Relaxed point defects in Pd4Au3Pb (Fmmm)

Each is one defect in a periodic cell, named by the atoms that it adds and removes. Nearby atoms may have rearranged, and its site needn't be the most stable one. Unless it was free, the lattice is the bulk crystal's, which may come from another functional.

One interstitial H atom (Au12HPb4Pd16), relaxed in r2SCAN with the lattice free:
33
Lattice="0 7.5679 -0.0046 -6.0074 -3.7803 -5.9846 0 7.5606 11.9693" pbc="T T T"
Pd -4.51 1.894 -4.492
Au -5.984 3.863 -3.08
Au -5.984 -0.075 -2.92
Au -2.997 3.787 -2.933
Pd -4.51 1.895 -1.508
Pd -4.489 5.673 -1.499
Pd -1.508 5.677 -1.501
Pb -3.017 0.016 -0.008
Pb -6.005 3.802 0.014
Au -3.01 3.781 -0.008
Pd -4.523 1.894 1.497
Pd -1.519 1.896 1.487
Pd -4.505 5.678 1.505
Pd -1.505 5.664 1.491
Au -3.029 3.768 2.919
H -0.52 5.674 2.985
Au -3.029 7.58 3.05
Pd -4.505 5.671 4.464
Pd -1.505 5.684 4.478
Pd -4.523 9.455 4.472
Pd -1.519 9.452 4.482
Pb -6.005 7.547 5.955
Au -3.01 7.568 5.977
Pb -3.017 11.333 5.977
Au -0.008 11.341 5.986
Pd -4.489 5.676 7.468
Pd -1.508 5.671 7.47
Pd -1.512 9.454 7.488
Au -2.997 7.561 8.902
Au -0.012 11.349 8.896
Au -0.012 7.56 9.042
Pd -1.512 9.455 10.45
Au -0.008 7.569 11.952
